Relaxed surfaces of CoIr4 (P63/mmc)

Miller indices refer to the conventional cell with roughly a = 2.7 Å, c = 21.6 Å. A slab's termination, or an adsorbate's site, needn't be the most stable one. Unless it was free, the lattice is the bulk crystal's, which may come from another functional.

A (0001) slab (2 Co and 8 Ir atoms, net moment 4.2 μB), relaxed in RPBE with the first 6 atoms held:
10
Lattice="2.7268 0 0 -1.3634 2.3614 0 0 0 33.9568" pbc="T T F"
Ir 0 0 11.332
Ir 0 1.574 13.602
Ir 1.363 0.787 15.844
Ir 0 0 18.113
Co 0 1.574 20.199
Ir 0 0 22.286
Ir 0 0 7.197
Co 1.363 0.787 9.232
Ir 1.363 0.787 24.548
Ir 0 1.574 26.758

A (0001) slab with H2O added as an adsorbate (8 Co, 2 H, 32 Ir and 1 O atoms, net moment 17.1 μB), relaxed in RPBE with the first 32 atoms held:
43
Lattice="5.4535 0 0 -2.7268 4.7229 0 0 0 33.9568" pbc="T T F"
Ir 0 0 5.947
Ir 2.727 0 5.947
Ir -1.363 2.361 5.947
Ir 1.363 2.361 5.947
Co 1.363 0.787 7.982
Co 4.09 0.787 7.982
Co 0 3.149 7.982
Co 2.727 3.149 7.982
Ir 0 0 10.082
Ir 2.727 0 10.082
Ir -1.363 2.361 10.082
Ir 1.363 2.361 10.082
Ir 0 1.574 12.352
Ir 2.727 1.574 12.352
Ir -1.363 3.936 12.352
Ir 1.363 3.936 12.352
Ir 1.363 0.787 14.594
Ir 4.09 0.787 14.594
Ir 0 3.149 14.594
Ir 2.727 3.149 14.594
Ir 0 0 16.863
Ir 2.727 0 16.863
Ir -1.363 2.361 16.863
Ir 1.363 2.361 16.863
Co 0 1.574 18.949
Co 2.727 1.574 18.949
Co -1.363 3.936 18.949
Co 1.363 3.936 18.949
Ir 0 0 21.036
Ir 2.727 0 21.036
Ir -1.363 2.361 21.036
Ir 1.363 2.361 21.036
Ir 1.362 0.788 23.298
Ir 4.091 0.788 23.298
Ir 0 3.146 23.296
Ir 2.727 3.151 23.293
Ir 0 1.586 25.524
Ir 2.727 1.582 25.486
Ir -1.365 3.938 25.485
Ir 1.365 3.938 25.485
H 0.768 0.844 28.089
H 4.685 0.844 28.089
O 0 1.447 28.086

A (0001) slab with H2O added as an adsorbate (8 Co, 2 H, 32 Ir and 1 O atoms, net moment 17 μB), relaxed in RPBE with the first 32 atoms held:
43
Lattice="5.4535 0 0 -2.7268 4.7229 0 0 0 33.9568" pbc="T T F"
Ir 0 1.574 5.949
Ir 2.727 1.574 5.949
Ir -1.363 3.936 5.949
Ir 1.363 3.936 5.949
Ir 1.363 0.787 8.158
Ir 4.09 0.787 8.158
Ir 0 3.149 8.158
Ir 2.727 3.149 8.158
Ir 0 0 10.421
Ir 2.727 0 10.421
Ir -1.363 2.361 10.421
Ir 1.363 2.361 10.421
Co 0 1.574 12.507
Co 2.727 1.574 12.507
Co -1.363 3.936 12.507
Co 1.363 3.936 12.507
Ir 0 0 14.594
Ir 2.727 0 14.594
Ir -1.363 2.361 14.594
Ir 1.363 2.361 14.594
Ir 1.363 0.787 16.863
Ir 4.09 0.787 16.863
Ir 0 3.149 16.863
Ir 2.727 3.149 16.863
Ir 0 1.574 19.105
Ir 2.727 1.574 19.105
Ir -1.363 3.936 19.105
Ir 1.363 3.936 19.105
Ir 0 0 21.374
Ir 2.727 0 21.374
Ir -1.363 2.361 21.374
Ir 1.363 2.361 21.374
Co 1.363 0.787 23.475
Co 4.09 0.788 23.477
Co -0.002 3.147 23.478
Co 2.728 3.148 23.476
Ir 2.726 0 25.498
Ir 1.363 2.361 25.498
Ir 4.088 2.361 25.502
Ir 2.727 4.722 25.498
H -0.329 2.453 28.973
O -1.198 2.396 29.402
H 4.26 1.512 29.803

A (0001) slab with H2O added as an adsorbate (8 Co, 2 H, 32 Ir and 1 O atoms, net moment 17 μB), relaxed in RPBE with the first 32 atoms held:
43
Lattice="5.4535 0 0 -2.7268 4.7229 0 0 0 33.9568" pbc="T T F"
Ir 0 1.574 5.949
Ir 2.727 1.574 5.949
Ir -1.363 3.936 5.949
Ir 1.363 3.936 5.949
Ir 1.363 0.787 8.158
Ir 4.09 0.787 8.158
Ir 0 3.149 8.158
Ir 2.727 3.149 8.158
Ir 0 0 10.421
Ir 2.727 0 10.421
Ir -1.363 2.361 10.421
Ir 1.363 2.361 10.421
Co 0 1.574 12.507
Co 2.727 1.574 12.507
Co -1.363 3.936 12.507
Co 1.363 3.936 12.507
Ir 0 0 14.594
Ir 2.727 0 14.594
Ir -1.363 2.361 14.594
Ir 1.363 2.361 14.594
Ir 1.363 0.787 16.863
Ir 4.09 0.787 16.863
Ir 0 3.149 16.863
Ir 2.727 3.149 16.863
Ir 0 1.574 19.105
Ir 2.727 1.574 19.105
Ir -1.363 3.936 19.105
Ir 1.363 3.936 19.105
Ir 0 0 21.374
Ir 2.727 0 21.374
Ir -1.363 2.361 21.374
Ir 1.363 2.361 21.374
Co 1.364 0.788 23.477
Co 4.09 0.788 23.477
Co 0 3.149 23.476
Co 2.727 3.147 23.478
Ir 0 0 25.499
Ir 2.727 0 25.499
Ir -1.363 2.362 25.5
Ir 1.363 2.362 25.5
H 0.761 1.047 29.985
H 4.693 1.047 29.985
O 0 1.65 29.983

A (0001) slab with NH3 added as an adsorbate (8 Co, 3 H, 32 Ir and 1 N atoms, net moment 17.1 μB), relaxed in RPBE with the first 32 atoms held:
44
Lattice="5.4535 0 0 -2.7268 4.7229 0 0 0 33.9568" pbc="T T F"
Ir 0 0 5.947
Ir 2.727 0 5.947
Ir -1.363 2.361 5.947
Ir 1.363 2.361 5.947
Co 1.363 0.787 7.982
Co 4.09 0.787 7.982
Co 0 3.149 7.982
Co 2.727 3.149 7.982
Ir 0 0 10.082
Ir 2.727 0 10.082
Ir -1.363 2.361 10.082
Ir 1.363 2.361 10.082
Ir 0 1.574 12.352
Ir 2.727 1.574 12.352
Ir -1.363 3.936 12.352
Ir 1.363 3.936 12.352
Ir 1.363 0.787 14.594
Ir 4.09 0.787 14.594
Ir 0 3.149 14.594
Ir 2.727 3.149 14.594
Ir 0 0 16.863
Ir 2.727 0 16.863
Ir -1.363 2.361 16.863
Ir 1.363 2.361 16.863
Co 0 1.574 18.949
Co 2.727 1.574 18.949
Co -1.363 3.936 18.949
Co 1.363 3.936 18.949
Ir 0 0 21.036
Ir 2.727 0 21.036
Ir -1.363 2.361 21.036
Ir 1.363 2.361 21.036
Ir 1.361 0.788 23.303
Ir 4.092 0.788 23.303
Ir 0 3.146 23.303
Ir 2.727 3.149 23.29
Ir 2.727 1.581 25.484
Ir -1.369 3.932 25.484
Ir 1.369 3.933 25.484
Ir 0 1.574 25.576
N 0 1.574 27.762
H 0.817 1.055 28.091
H 4.595 1.126 28.091
H 0.041 2.542 28.091
